Relaxed surfaces of Hf2ZrN2 (R-3m)

Miller indices refer to the conventional cell with roughly a = 3.2 Å, c = 23.3 Å. A slab's termination, or an adsorbate's site, needn't be the most stable one. Unless it was free, the lattice is the bulk crystal's, which may come from another functional.

A (01-15) slab (12 Hf, 12 N and 6 Zr atoms), relaxed in r2SCAN:
30
Lattice="3.23 0 0 1.615 9.0778 0 0 0 27.5046" pbc="T T F"
N 3.23 4.985 7.606
Hf 1.615 6.45 7.596
N 3.23 1.698 7.829
Zr 1.615 3.356 7.866
Hf 1.616 0.242 8.054
Hf 3.23 5.125 9.938
N 1.616 3.536 10.029
N 1.615 0.285 10.249
Zr 3.23 1.917 10.194
Hf 1.617 7.744 10.389
Hf 1.615 3.659 12.285
Zr 1.615 0.455 12.543
N 3.23 2.082 12.464
N 1.615 7.917 12.665
Hf 3.23 6.34 12.805
Hf 3.229 2.218 14.7
N 1.615 0.64 14.839
N 3.23 6.476 15.041
Zr 1.615 8.103 14.961
Hf 1.615 4.899 15.22
Hf 1.613 0.814 17.115
Zr 3.23 6.641 17.311
N 1.615 8.272 17.256
N 1.614 5.022 17.475
Hf 3.23 3.433 17.567
Hf 1.614 8.316 19.451
Zr 1.615 5.201 19.639
N 3.23 6.86 19.676
Hf 1.615 2.107 19.909
N 3.23 3.573 19.898

A (01-18) slab (12 Hf, 12 N and 6 Zr atoms), relaxed in r2SCAN:
30
Lattice="3.23 0 0 0 10.7848 0 0 0 26.0389" pbc="T T F"
Hf 0 3.779 7.677
N 1.615 5.253 7.709
Zr 0 6.885 8.096
N 1.615 8.525 8.169
Hf 0 9.978 8.455
Hf 1.615 1.765 9.541
N 0 3.369 9.737
Zr 1.615 4.972 10.061
N 0 6.602 10.242
Hf 1.615 8.172 10.484
Hf 0 10.631 11.507
N 1.615 1.43 11.77
Zr 0 3.034 11.994
N 1.615 4.638 12.319
Hf 0 6.22 12.472
Hf 1.615 8.723 13.567
N 0 10.304 13.72
Zr 1.615 1.123 14.044
N 0 2.727 14.269
Hf 1.615 4.311 14.532
Hf 0 6.77 15.555
N 1.615 8.34 15.797
Zr 0 9.97 15.978
N 1.615 0.788 16.302
Hf 0 2.392 16.498
Hf 1.615 4.964 17.584
N 0 6.417 17.87
Zr 1.615 8.057 17.943
N 0 9.689 18.33
Hf 1.615 0.378 18.362

A (0 1 -1 11) slab (14 Hf, 14 N and 7 Zr atoms), relaxed in r2SCAN:
35
Lattice="3.23 0 0 1.615 12.8789 0 0 0 27.076" pbc="T T F"
Hf 3.23 3.194 7.712
N 1.615 4.634 7.953
Zr 3.23 6.158 8.597
N 1.615 7.769 8.935
Hf 1.615 0.84 9.204
Hf 3.23 9.158 9.428
N 3.23 2.384 9.674
Zr 1.615 3.937 10.226
N 3.23 5.532 10.673
Hf 1.615 11.535 10.901
Hf 1.615 7.057 11.15
N 1.615 0.161 11.333
Zr 3.23 1.7 11.834
N 1.615 3.251 12.399
Hf 3.23 9.315 12.539
Hf 3.23 4.789 12.793
N 1.615 10.847 13.032
Zr 3.23 12.392 13.538
N 3.23 1.057 14.044
Hf 1.615 7.116 14.283
Hf 1.615 2.59 14.537
N 3.23 8.654 14.677
Zr 1.615 10.205 15.242
N 3.23 11.744 15.743
Hf 3.23 4.848 15.926
Hf 3.23 0.37 16.175
N 1.615 6.373 16.403
Zr 3.23 7.968 16.85
N 1.615 9.521 17.402
Hf 1.615 2.747 17.648
Hf 3.23 11.065 17.872
N 3.23 4.136 18.141
Zr 1.615 5.747 18.479
N 3.23 7.271 19.123
Hf 1.615 8.711 19.364
